Relaxed structures from a DFT study of interstitial B in SiC (P63mc); 4H polytype

They can include metastable forms, forms that only their symmetry keeps from distorting, and reference structures, such as a clean host or a free molecule. Many lattices were held, and may come from another functional.

A supercell with the defect (1 B, 36 C and 36 Si atoms, charge +1), relaxed in r2SCAN:
73
Lattice="9.228 0 0 4.614 7.9917 0 0 0 10.0714" pbc="T T T"
Si 6.151 0.002 0.002
Si 4.614 2.666 0.01
Si 7.688 2.666 0.01
Si 6.151 5.328 0.01
Si 9.227 5.329 0.002
Si 12.303 5.329 0.002
C 10.765 2.706 1.842
C 7.724 7.972 1.841
C 13.805 7.973 1.842
C 6.151 0.001 1.889
C 4.599 2.658 1.894
C 7.702 2.657 1.894
C 6.151 5.345 1.894
C 9.227 5.329 1.889
C 12.303 5.329 1.889
Si 3.01 1.74 2.476
Si 9.292 1.74 2.476
Si 6.151 1.781 2.497
Si 4.616 4.439 2.497
Si 7.686 4.439 2.497
Si 10.765 4.446 2.489
Si 9.231 7.102 2.489
Si 12.299 7.103 2.489
Si 6.151 7.18 2.476
B 1.537 0.889 3.963
C 3.005 1.736 4.403
C 9.298 1.737 4.403
C 6.151 1.771 4.406
C 4.607 4.444 4.406
C 7.695 4.444 4.406
C 10.765 4.459 4.399
C 9.242 7.096 4.399
C 12.287 7.096 4.399
C 6.15 7.186 4.403
Si 6.151 0.001 5.039
Si 9.228 5.329 5.039
Si 12.302 5.33 5.039
Si 4.623 2.671 5.05
Si 7.679 2.671 5.05
Si 10.765 2.772 5.121
Si 6.151 5.318 5.05
Si 7.781 7.94 5.121
Si 13.749 7.94 5.121
C 6.151 0 6.92
C 4.61 2.663 6.921
C 7.692 2.664 6.921
C 6.151 5.333 6.921
C 9.228 5.33 6.92
C 12.302 5.33 6.92
C 10.765 2.673 6.952
C 7.695 7.989 6.952
C 13.835 7.99 6.951
Si 1.537 0.889 7.569
Si 4.628 0.894 7.572
Si 7.674 0.895 7.572
Si 3.087 3.563 7.572
Si 6.151 3.553 7.562
Si 9.215 3.563 7.572
Si 4.61 6.202 7.572
Si 7.692 6.202 7.572
Si 10.765 6.217 7.562
C 1.537 0.889 9.444
C 4.619 0.893 9.444
C 7.683 0.894 9.444
C 3.082 3.556 9.444
C 6.151 3.553 9.448
C 9.22 3.556 9.444
C 4.614 6.21 9.444
C 7.688 6.21 9.444
C 10.765 6.217 9.449
Si 10.765 2.678 10.051
Si 7.7 7.986 10.051
Si 13.83 7.987 10.051

A supercell with the defect (1 B, 128 C and 128 Si atoms, charge +1), relaxed in r2SCAN:
257
Lattice="12.304 0 0 6.152 10.6556 0 0 0 20.1428" pbc="T T T"
C 13.842 2.708 1.838
C 9.266 10.634 1.838
C 18.418 10.634 1.84
C 6.157 -0.001 1.884
C 4.597 2.654 1.887
C 7.69 2.661 1.89
C 10.783 2.651 1.886
C 3.078 5.332 1.884
C 6.15 5.329 1.89
C 9.23 5.329 1.891
C 12.301 5.331 1.884
C 4.61 7.987 1.884
C 7.688 8.014 1.886
C 10.768 7.987 1.884
C 13.841 7.991 1.887
C 15.374 10.654 1.884
Si 3.009 1.737 2.474
Si 12.373 1.737 2.474
Si 6.141 1.777 2.502
Si 9.241 1.777 2.502
Si 4.61 4.429 2.502
Si 7.691 4.44 2.507
Si 10.772 4.428 2.502
Si 13.843 4.451 2.488
Si 6.159 7.115 2.502
Si 9.221 7.116 2.502
Si 12.303 7.103 2.507
Si 15.382 7.104 2.507
Si 7.691 9.847 2.474
Si 10.776 9.763 2.488
Si 13.843 9.77 2.507
Si 16.909 9.763 2.489
B 1.54 0.889 3.968
C 3.002 1.734 4.403
C 12.381 1.734 4.406
C 6.137 1.773 4.41
C 9.247 1.773 4.409
C 4.603 4.429 4.409
C 7.692 4.441 4.408
C 10.781 4.43 4.409
C 13.844 4.466 4.402
C 6.158 7.122 4.409
C 9.226 7.123 4.409
C 12.307 7.106 4.408
C 15.381 7.106 4.409
C 10.789 9.757 4.402
C 13.844 9.768 4.409
C 16.9 9.758 4.403
C 7.692 9.856 4.407
Si 6.167 0 5.038
Si 9.216 0 5.038
Si 7.691 2.668 5.033
Si 3.083 5.342 5.038
Si 6.155 5.327 5.033
Si 9.226 5.327 5.033
Si 12.299 5.342 5.038
Si 4.607 7.982 5.038
Si 10.775 7.981 5.038
Si 13.843 7.993 5.036
Si 4.618 2.666 5.053
Si 10.763 2.667 5.053
Si 13.842 2.777 5.121
Si 7.691 7.988 5.053
Si 9.325 10.6 5.121
Si 18.363 10.602 5.121
C 6.153 -0.001 6.925
C 9.228 -0.001 6.925
C 4.608 2.66 6.929
C 7.69 2.662 6.92
C 10.772 2.661 6.93
C 3.076 5.329 6.925
C 6.151 5.329 6.92
C 9.229 5.329 6.92
C 12.304 5.329 6.925
C 4.613 7.992 6.925
C 7.69 7.999 6.93
C 10.767 7.991 6.925
C 13.842 7.992 6.923
C 13.842 2.672 6.957
C 9.235 10.652 6.956
C 18.45 10.652 6.956
Si 1.538 0.888 7.576
Si 4.63 0.89 7.579
Si 7.689 0.887 7.561
Si 10.749 0.89 7.579
Si 3.086 3.564 7.579
Si 6.155 3.554 7.558
Si 9.223 3.553 7.558
Si 12.293 3.564 7.579
Si 4.614 6.215 7.561
Si 7.689 6.21 7.558
Si 10.765 6.215 7.561
Si 13.841 6.219 7.562
Si 6.146 8.864 7.579
Si 9.233 8.864 7.579
Si 12.306 8.877 7.562
Si 15.377 8.878 7.562
C 7.688 0.886 9.449
C 9.226 3.55 9.447
C 6.15 3.55 9.447
C 4.612 6.214 9.449
C 7.688 6.214 9.447
C 10.764 6.214 9.449
C 13.84 6.214 9.45
C 12.302 8.878 9.45
C 15.378 8.878 9.45
C 1.536 0.886 9.454
C 4.614 0.887 9.458
C 10.762 0.887 9.458
C 3.076 3.552 9.458
C 12.3 3.552 9.458
C 6.15 8.876 9.458
C 9.226 8.876 9.458
Si 4.616 2.665 10.083
Si 7.689 2.663 10.077
Si 10.762 2.665 10.083
Si 13.841 2.665 10.084
Si 6.151 5.327 10.077
Si 9.227 5.327 10.076
Si 12.303 5.331 10.081
Si 15.379 5.331 10.081
Si 7.689 7.987 10.083
Si 10.768 7.989 10.081
Si 13.841 7.991 10.078
Si 16.914 7.989 10.081
Si 9.229 10.653 10.084
Si 12.306 10.653 10.081
Si 15.376 10.653 10.081
Si 18.453 10.654 10.084
C 0 0 11.962
C 3.076 0 11.962
C 6.153 -0.001 11.961
C 9.227 -0.001 11.961
C 1.538 2.664 11.962
C 4.615 2.664 11.962
C 7.69 2.664 11.958
C 10.765 2.664 11.962
C 3.076 5.329 11.961
C 6.152 5.327 11.958
C 9.227 5.327 11.958
C 12.304 5.329 11.961
C 4.613 7.991 11.961
C 7.69 7.99 11.962
C 10.766 7.991 11.961
C 13.842 7.991 11.96
Si 3.077 1.777 12.594
Si 6.154 1.776 12.594
Si 9.227 1.776 12.594
Si 12.304 1.777 12.594
Si 4.615 4.442 12.594
Si 7.691 4.44 12.593
Si 10.766 4.442 12.593
Si 13.843 4.442 12.594
Si 6.152 7.103 12.594
Si 9.229 7.103 12.593
Si 12.306 7.105 12.594
Si 15.38 7.105 12.594
Si 7.691 9.767 12.594
Si 10.768 9.767 12.594
Si 13.843 9.767 12.594
Si 16.918 9.768 12.594
C 3.078 1.778 14.482
C 6.155 1.777 14.482
C 9.229 1.777 14.482
C 12.306 1.778 14.482
C 4.616 4.443 14.482
C 7.692 4.441 14.483
C 10.768 4.443 14.482
C 13.844 4.442 14.482
C 6.153 7.105 14.482
C 9.231 7.105 14.482
C 12.307 7.106 14.482
C 15.381 7.106 14.482
C 7.692 9.769 14.482
C 10.768 9.769 14.482
C 13.844 9.768 14.482
C 16.919 9.769 14.482
Si 0.001 0.001 15.105
Si 3.077 0.001 15.105
Si 6.154 0 15.106
Si 9.228 0 15.106
Si 1.539 2.665 15.105
Si 4.616 2.666 15.104
Si 7.691 2.665 15.107
Si 10.766 2.666 15.104
Si 3.077 5.33 15.106
Si 6.153 5.329 15.107
Si 9.229 5.328 15.107
Si 12.305 5.33 15.106
Si 4.614 7.992 15.106
Si 7.691 7.991 15.104
Si 10.768 7.992 15.106
Si 13.843 7.993 15.107
C -0.001 0 16.989
C 3.077 0 16.989
C 6.154 0 16.99
C 9.227 0 16.99
C 1.538 2.665 16.989
C 4.616 2.665 16.987
C 7.69 2.664 16.993
C 10.764 2.665 16.987
C 3.076 5.329 16.99
C 6.152 5.328 16.993
C 9.228 5.328 16.994
C 12.304 5.329 16.99
C 4.613 7.991 16.99
C 7.69 7.99 16.987
C 10.767 7.991 16.99
C 13.842 7.992 16.993
Si 1.537 0.887 17.616
Si 4.616 0.889 17.615
Si 7.689 0.888 17.621
Si 10.763 0.889 17.615
Si 3.079 3.552 17.615
Si 6.152 3.551 17.623
Si 9.227 3.551 17.623
Si 12.3 3.552 17.615
Si 4.614 6.215 17.621
Si 7.689 6.215 17.623
Si 10.765 6.215 17.621
Si 13.841 6.215 17.621
Si 6.152 8.876 17.615
Si 9.227 8.876 17.615
Si 12.303 8.879 17.621
Si 15.379 8.879 17.621
C 1.536 0.886 19.509
C 4.617 0.889 19.504
C 7.688 0.887 19.516
C 10.759 0.889 19.504
C 3.079 3.553 19.504
C 6.15 3.55 19.519
C 9.226 3.55 19.519
C 12.297 3.553 19.504
C 4.613 6.214 19.516
C 7.688 6.214 19.519
C 10.763 6.214 19.516
C 13.84 6.214 19.516
C 6.149 8.872 19.504
C 9.226 8.872 19.504
C 12.302 8.878 19.516
C 15.378 8.878 19.516
Si 6.151 0 20.132
Si 9.227 0 20.132
Si 4.611 2.662 20.137
Si 7.689 2.664 20.139
Si 10.767 2.661 20.137
Si 13.841 2.676 20.109
Si 3.076 5.327 20.132
Si 6.151 5.327 20.139
Si 9.227 5.327 20.139
Si 12.302 5.327 20.132
Si 4.614 7.99 20.132
Si 7.688 7.994 20.137
Si 10.764 7.99 20.132
Si 13.841 7.991 20.136
Si 9.238 10.649 20.109
Si 18.444 10.648 20.109

A supercell with the defect (1 B, 36 C and 36 Si atoms, charge +1), relaxed in HSE06 with r2SCAN's correction to the forces for the k-mesh:
73
Lattice="9.2062 0 0 4.6031 7.9728 0 0 0 10.0483" pbc="T T T"
Si 4.601 2.656 0.007
Si 7.667 2.656 0.007
Si 6.134 5.311 0.007
Si 9.203 5.313 0
Si 12.272 5.313 0
Si 10.737 7.971 0
C 10.741 2.696 1.838
C 7.706 7.952 1.838
C 13.775 7.953 1.838
C 4.589 2.65 1.887
C 7.685 2.649 1.887
C 3.068 5.315 1.883
C 6.138 5.33 1.887
C 9.206 5.314 1.883
C 10.74 7.972 1.882
Si 3.01 1.738 2.469
Si 9.27 1.738 2.47
Si 6.14 1.777 2.489
Si 4.609 4.429 2.489
Si 7.671 4.429 2.489
Si 10.743 4.436 2.482
Si 9.213 7.086 2.482
Si 12.273 7.086 2.482
Si 6.14 7.159 2.47
B 1.536 0.888 3.971
C 3.004 1.736 4.389
C 9.284 1.737 4.389
C 6.143 1.771 4.393
C 4.604 4.438 4.393
C 7.684 4.438 4.393
C 10.747 4.454 4.386
C 9.229 7.083 4.386
C 12.265 7.084 4.387
C 6.143 7.175 4.388
Si 6.14 0.003 5.025
Si 4.612 2.664 5.035
Si 7.668 2.665 5.035
Si 3.071 5.319 5.025
Si 6.14 5.311 5.035
Si 9.209 5.318 5.025
Si 10.743 2.769 5.108
Si 7.768 7.921 5.108
Si 13.719 7.922 5.107
C 4.6 2.655 6.902
C 7.676 2.656 6.902
C 10.741 2.665 6.935
C 6.138 5.319 6.902
C 9.208 5.316 6.902
C 12.274 5.316 6.902
C 7.679 7.969 6.935
C 10.741 7.971 6.902
C 13.804 7.969 6.934
Si 1.532 0.883 7.549
Si 6.135 3.541 7.541
Si 10.738 6.199 7.543
Si 4.616 0.889 7.553
Si 7.655 0.889 7.553
Si 3.079 3.551 7.553
Si 9.192 3.551 7.553
Si 4.598 6.183 7.553
Si 7.672 6.183 7.553
C 1.528 0.881 9.421
C 4.603 0.885 9.421
C 7.659 0.885 9.421
C 3.069 3.541 9.421
C 6.131 3.538 9.422
C 9.193 3.541 9.421
C 4.597 6.188 9.421
C 7.665 6.188 9.421
C 10.734 6.196 9.425
Si 10.737 2.668 10.026
Si 7.679 7.964 10.027
Si 13.795 7.965 10.027

A supercell with the defect (1 B, 36 C and 36 Si atoms, charge +1), relaxed in PBEsol with r2SCAN's correction to the forces for the k-mesh:
73
Lattice="9.2371 0 0 4.6185 7.9995 0 0 0 10.0796" pbc="T T T"
Si 4.617 2.666 0.007
Si 7.691 2.665 0.007
Si 6.154 5.328 0.007
Si 9.233 5.33 0
Si 12.312 5.331 0.001
Si 10.773 7.997 0.001
C 10.777 2.703 1.846
C 7.73 7.98 1.846
C 13.823 7.98 1.846
C 4.607 2.659 1.892
C 7.709 2.657 1.892
C 3.079 5.332 1.889
C 6.158 5.346 1.891
C 9.236 5.331 1.889
C 10.777 7.998 1.889
Si 3.025 1.747 2.475
Si 9.297 1.746 2.475
Si 6.161 1.783 2.496
Si 4.624 4.444 2.496
Si 7.697 4.443 2.497
Si 10.779 4.451 2.489
Si 9.244 7.109 2.489
Si 12.314 7.11 2.489
Si 6.161 7.177 2.475
B 1.541 0.891 3.989
C 3.011 1.741 4.398
C 9.319 1.742 4.399
C 6.165 1.777 4.406
C 4.619 4.454 4.406
C 7.709 4.454 4.406
C 10.783 4.472 4.398
C 9.261 7.106 4.398
C 12.305 7.107 4.398
C 6.164 7.203 4.398
Si 6.161 0.004 5.041
Si 3.082 5.337 5.041
Si 9.24 5.337 5.041
Si 4.628 2.674 5.051
Si 7.695 2.674 5.051
Si 10.779 2.782 5.125
Si 6.161 5.33 5.05
Si 7.797 7.948 5.125
Si 13.763 7.949 5.124
C 4.616 2.664 6.924
C 7.702 2.664 6.924
C 6.158 5.337 6.924
C 9.239 5.334 6.923
C 12.315 5.333 6.923
C 10.777 7.997 6.923
C 10.777 2.673 6.958
C 7.704 7.996 6.958
C 13.85 7.996 6.958
Si 1.537 0.886 7.573
Si 4.632 0.892 7.577
Si 7.68 0.892 7.576
Si 3.09 3.563 7.576
Si 6.156 3.553 7.563
Si 9.223 3.563 7.577
Si 4.614 6.203 7.577
Si 7.698 6.203 7.576
Si 10.774 6.219 7.567
C 1.532 0.883 9.451
C 4.618 0.888 9.452
C 7.684 0.888 9.451
C 3.079 3.553 9.451
C 6.151 3.55 9.451
C 9.223 3.553 9.452
C 4.612 6.209 9.452
C 7.689 6.209 9.451
C 10.77 6.216 9.455
Si 10.773 2.676 10.058
Si 7.704 7.991 10.058
Si 13.841 7.991 10.059
